Relaxed crystal structures

Sr2AuAl7 (P-4m2), relaxed in r2SCAN:
{"group": "P-4m2", "cell": {"a": 4.367, "c": 11.392}, "sites": [["Sr", "2g", 0, 0.5, 0.2461], ["Au", "1a", 0, 0, 0], ["Al", "1b", 0.5, 0.5, 0], ["Al", "1c", 0.5, 0.5, 0.5], ["Al", "1d", 0, 0, 0.5], ["Al", "2g", 0, 0.5, 0.6382], ["Al", "2g", 0, 0.5, 0.8705]]}

Re3OsAl4Si4 (P4mm), relaxed in r2SCAN:
{"group": "P4mm", "cell": {"a": 4.487, "c": 8.025}, "sites": [["Os", "1a", 0, 0, 0.2686], ["Re", "1b", 0.5, 0.5, 0.2671], ["Re", "2c", 0.5, 0, 0.73], ["Al", "1a", 0, 0, 0.909], ["Al", "1b", 0.5, 0.5, 0.912], ["Al", "2c", 0.5, 0, 0.0867], ["Si", "1a", 0, 0, 0.5861], ["Si", "1b", 0.5, 0.5, 0.5833], ["Si", "2c", 0.5, 0, 0.4163]]}

Re7OsAl8Si8 (I4mm), relaxed in r2SCAN:
{"group": "I4mm", "cell": {"a": 6.345, "c": 16.019}, "sites": [["Os", "2a", 0, 0, 0.0005], ["Re", "2a", 0, 0, 0.5], ["Re", "4b", 0, 0.5, -0.0001], ["Re", "8c", 0.2499, 0.2499, 0.2498], ["Al", "2a", 0, 0, 0.1633], ["Al", "2a", 0, 0, 0.6634], ["Al", "4b", 0, 0.5, 0.163], ["Al", "8c", 0.2507, 0.2507, 0.4127], ["Si", "2a", 0, 0, 0.3262], ["Si", "2a", 0, 0, 0.8242], ["Si", "4b", 0, 0.5, 0.3268], ["Si", "8c", 0.248, 0.248, 0.577]]}

Re14Os2Al16Si16H (P1), no spin, relaxed in r2SCAN:
{"group": "P1", "cell": {"a": 8.997, "b": 8.996, "c": 9.189, "alpha": 89.94, "beta": 60.69, "gamma": 89.87}, "sites": [["Os", "1a", 0.0011, -0.0009, 0.0024], ["Os", "1a", 0.4997, 0.4982, 0.0025], ["Re", "1a", 0.5005, 0.0002, -0.0008], ["Re", "1a", -0.0007, 0.5008, -0.0001], ["Re", "1a", 0.2512, 0.2493, -0.0001], ["Re", "1a", 0.2484, 0.7508, 0.0006], ["Re", "1a", 0.7492, 0.2514, 0.0006], ["Re", "1a", 0.7504, 0.7499, -0.0008], ["Re", "1a", 0.0004, 0.0002, 0.5005], ["Re", "1a", 0.5018, 0.0002, 0.4984], ["Re", "1a", 0.7508, 0.2497, 0.499], ["Re", "1a", 0.7495, 0.7499, 0.5004], ["Re", "1a", 0.0006, 0.5002, 0.499], ["Re", "1a", 0.4999, 0.5, 0.4995], ["Re", "1a", 0.2507, 0.2502, 0.4994], ["Re", "1a", 0.2505, 0.7496, 0.4983], ["Al", "1a", 0.8383, -0.0004, 0.3274], ["Al", "1a", 0.3363, 0.4988, 0.3275], ["Al", "1a", 0.3371, 0.0001, 0.3263], ["Al", "1a", 0.8367, 0.5003, 0.3262], ["Al", "1a", 0.0876, 0.2497, 0.3258], ["Al", "1a", 0.0853, 0.7504, 0.3265], ["Al", "1a", 0.5869, 0.2513, 0.3266], ["Al", "1a", 0.5874, 0.7499, 0.3257], ["Al", "1a", 0.8532, 0.0117, 0.8222], ["Al", "1a", 0.3374, -0.0001, 0.8252], ["Al", "1a", 0.5878, 0.2504, 0.8254], ["Al", "1a", 0.5773, 0.7361, 0.8221], ["Al", "1a", 0.8361, 0.5005, 0.8255], ["Al", "1a", 0.3374, 0.4996, 0.826], ["Al", "1a", 0.0878, 0.2496, 0.826], ["Al", "1a", 0.0869, 0.7512, 0.8253], ["Si", "1a", 0.6744, 0.0001, 0.652], ["Si", "1a", 0.1734, 0.4999, 0.653], ["Si", "1a", 0.1807, -0.0002, 0.646], ["Si", "1a", 0.6772, 0.4968, 0.646], ["Si", "1a", 0.9239, 0.2532, 0.6521], ["Si", "1a", 0.9238, 0.7498, 0.6528], ["Si", "1a", 0.4233, 0.2501, 0.6541], ["Si", "1a", 0.4209, 0.7504, 0.6519], ["Si", "1a", 0.1745, 0, 0.155], ["Si", "1a", 0.6724, 0.0027, 0.1577], ["Si", "1a", 0.9233, 0.2521, 0.1546], ["Si", "1a", 0.9226, 0.7485, 0.1551], ["Si", "1a", 0.1707, 0.4997, 0.1544], ["Si", "1a", 0.6739, 0.4998, 0.1553], ["Si", "1a", 0.4227, 0.2485, 0.1554], ["Si", "1a", 0.4185, 0.7492, 0.1579], ["H", "1a", 0.6792, 0.8747, 0.8924]]}

Re16Al16Si15As (P4mm), relaxed in r2SCAN:
{"group": "P4mm", "cell": {"a": 8.995, "c": 8.023}, "sites": [["Re", "1a", 0, 0, 0.0006], ["Re", "1b", 0.5, 0.5, 0], ["Re", "2c", 0.5, 0, 0.0009], ["Re", "4d", 0.2496, 0.2496, -0.0004], ["Re", "4e", 0.2504, 0, 0.4996], ["Re", "4f", 0.25, 0.5, 0.4997], ["Al", "1a", 0, 0, 0.3223], ["Al", "1b", 0.5, 0.5, 0.3259], ["Al", "2c", 0.5, 0, 0.3253], ["Al", "4d", 0.2502, 0.2502, 0.3257], ["Al", "4e", 0.2553, 0, 0.8274], ["Al", "4f", 0.2501, 0.5, 0.8264], ["As", "1a", 0, 0, 0.6564], ["Si", "1b", 0.5, 0.5, 0.652], ["Si", "2c", 0.5, 0, 0.6507], ["Si", "4d", 0.2515, 0.2515, 0.6522], ["Si", "4e", 0.2504, 0, 0.1523], ["Si", "4f", 0.2503, 0.5, 0.1522]]}

Re23OsAl24Si24 (Amm2), relaxed in r2SCAN:
{"group": "Amm2", "cell": {"a": 13.531, "b": 8.984, "c": 15.918}, "sites": [["Os", "2a", 0, 0, 0.124], ["Re", "2a", 0, 0, 0.6234], ["Re", "4d", 0, 0.2501, 0.3733], ["Re", "4c", 0.3331, 0, 0.1235], ["Re", "4c", 0.3327, 0, 0.6235], ["Re", "8f", 0.3333, 0.25, 0.3735], ["Re", "2b", 0.5, 0, 0.8765], ["Re", "2b", 0.5, 0, 0.3765], ["Re", "4e", 0.5, 0.2501, 0.1265], ["Re", "4c", 0.1664, 0, 0.8766], ["Re", "4c", 0.1663, 0, 0.3763], ["Re", "8f", 0.1657, 0.2488, 0.1266], ["Al", "2a", 0, 0, 0.2909], ["Al", "2a", 0, 0, 0.7908], ["Al", "4d", 0, 0.2509, 0.5407], ["Al", "4c", 0.3336, 0, 0.2909], ["Al", "4c", 0.3333, 0, 0.7907], ["Al", "8f", 0.3334, 0.2499, 0.5407], ["Al", "2b", 0.5, 0, 0.7093], ["Al", "2b", 0.5, 0, 0.2093], ["Al", "4e", 0.5, 0.2501, 0.9593], ["Al", "4c", 0.1668, 0, 0.7093], ["Al", "4c", 0.1672, 0, 0.2094], ["Al", "8f", 0.1666, 0.2501, 0.9592], ["Si", "2a", 0, 0, 0.454], ["Si", "2a", 0, 0, 0.9526], ["Si", "4d", 0, 0.2468, 0.7047], ["Si", "4c", 0.3334, 0, 0.454], ["Si", "4c", 0.3337, 0, 0.9539], ["Si", "8f", 0.3335, 0.2501, 0.7042], ["Si", "2b", 0.5, 0, 0.5459], ["Si", "2b", 0.5, 0, 0.046], ["Si", "4e", 0.5, 0.25, 0.796], ["Si", "4c", 0.1666, 0, 0.5457], ["Si", "4c", 0.1681, 0, 0.0452], ["Si", "8f", 0.1669, 0.2503, 0.7958]]}

Re23OsAl24Si24H (P1), no spin, relaxed in r2SCAN:
{"group": "P1", "cell": {"a": 13.573, "b": 9.013, "c": 9.141, "alpha": 60.42, "beta": 89.73, "gamma": 89.37}, "sites": [["Os", "1a", 0.9866, 0.8574, 0.248], ["Re", "1a", 0.001, 0.3751, 0.2479], ["Re", "1a", -0.0003, 0.8755, 0.7461], ["Re", "1a", 0, 0.3743, 0.7485], ["Re", "1a", 0.3336, 0.8814, 0.2464], ["Re", "1a", 0.3349, 0.3831, 0.247], ["Re", "1a", 0.3339, 0.8804, 0.7468], ["Re", "1a", 0.3337, 0.3811, 0.7461], ["Re", "1a", 0.6661, 0.8764, 0.247], ["Re", "1a", 0.6663, 0.3748, 0.247], ["Re", "1a", 0.6664, 0.8762, 0.7468], ["Re", "1a", 0.6665, 0.3758, 0.7472], ["Re", "1a", 0.1754, 0.1391, 0.2534], ["Re", "1a", 0.1653, 0.6289, 0.2525], ["Re", "1a", 0.1671, 0.1256, 0.7558], ["Re", "1a", 0.1662, 0.6279, 0.7508], ["Re", "1a", 0.5004, 0.125, 0.2532], ["Re", "1a", 0.5003, 0.626, 0.2531], ["Re", "1a", 0.5003, 0.1252, 0.753], ["Re", "1a", 0.4999, 0.6253, 0.7529], ["Re", "1a", 0.834, 0.1192, 0.2541], ["Re", "1a", 0.8308, 0.6182, 0.2531], ["Re", "1a", 0.8329, 0.1208, 0.7535], ["Re", "1a", 0.833, 0.6207, 0.7533], ["Al", "1a", -0.0024, 0.7071, 0.5794], ["Al", "1a", 0.0002, 0.2073, 0.5834], ["Al", "1a", -0.0013, 0.705, 0.0803], ["Al", "1a", 0, 0.2052, 0.0838], ["Al", "1a", 0.3322, 0.7139, 0.5801], ["Al", "1a", 0.3337, 0.2136, 0.5816], ["Al", "1a", 0.3333, 0.7138, 0.0812], ["Al", "1a", 0.336, 0.216, 0.0801], ["Al", "1a", 0.6655, 0.7082, 0.5823], ["Al", "1a", 0.6667, 0.2088, 0.5812], ["Al", "1a", 0.6663, 0.7083, 0.0814], ["Al", "1a", 0.667, 0.2086, 0.0817], ["Al", "1a", 0.1636, 0.8011, 0.4145], ["Al", "1a", 0.1674, 0.2976, 0.4208], ["Al", "1a", 0.1659, 0.7925, 0.9162], ["Al", "1a", 0.1683, 0.2957, 0.9199], ["Al", "1a", 0.4996, 0.7924, 0.4189], ["Al", "1a", 0.5002, 0.2928, 0.4186], ["Al", "1a", 0.5, 0.7923, 0.9187], ["Al", "1a", 0.5009, 0.293, 0.918], ["Al", "1a", 0.8299, 0.7853, 0.4198], ["Al", "1a", 0.8335, 0.2872, 0.4187], ["Al", "1a", 0.8327, 0.7877, 0.9183], ["Al", "1a", 0.8334, 0.2875, 0.9194], ["Si", "1a", 0.0003, 0.5442, 0.9077], ["Si", "1a", -0.0021, 0.0411, 0.9097], ["Si", "1a", -0.0027, 0.5402, 0.4096], ["Si", "1a", 0.0011, 0.0464, 0.4101], ["Si", "1a", 0.3334, 0.5513, 0.9069], ["Si", "1a", 0.3354, 0.0513, 0.9066], ["Si", "1a", 0.3335, 0.5502, 0.4073], ["Si", "1a", 0.3363, 0.0506, 0.4095], ["Si", "1a", 0.6665, 0.545, 0.9084], ["Si", "1a", 0.6659, 0.0457, 0.9076], ["Si", "1a", 0.6663, 0.5449, 0.4082], ["Si", "1a", 0.6664, 0.0454, 0.4083], ["Si", "1a", 0.1735, 0.9534, 0.0861], ["Si", "1a", 0.1684, 0.4593, 0.091], ["Si", "1a", 0.1688, 0.9614, 0.589], ["Si", "1a", 0.1661, 0.4596, 0.5919], ["Si", "1a", 0.5002, 0.9556, 0.0922], ["Si", "1a", 0.5001, 0.4562, 0.092], ["Si", "1a", 0.5005, 0.9556, 0.5922], ["Si", "1a", 0.5, 0.4563, 0.5916], ["Si", "1a", 0.8295, 0.9503, 0.0906], ["Si", "1a", 0.8332, 0.451, 0.0931], ["Si", "1a", 0.8328, 0.9509, 0.592], ["Si", "1a", 0.8328, 0.4504, 0.5927], ["H", "1a", 0.0902, 0.0189, 0.2168]]}

WAlSi (P4/nmm), relaxed in r2SCAN:
{"group": "P4/nmm", "origin": 2, "cell": {"a": 3.211, "c": 8.315}, "sites": [["W", "2c", 0.25, 0.25, 0.2688], ["Al", "2c", 0.25, 0.25, 0.912], ["Si", "2c", 0.25, 0.25, 0.5834]]}

WReAl2B2 (Amm2), relaxed in r2SCAN:
{"group": "Amm2", "cell": {"a": 3.112, "b": 3.158, "c": 13.838}, "sites": [["W", "2a", 0, 0, 0.4098], ["Re", "2b", 0.5, 0, 0.5945], ["Al", "2a", 0, 0, 0.2001], ["Al", "2b", 0.5, 0, 0.8005], ["B", "2a", 0, 0, 0.0344], ["B", "2b", 0.5, 0, 0.9663]]}
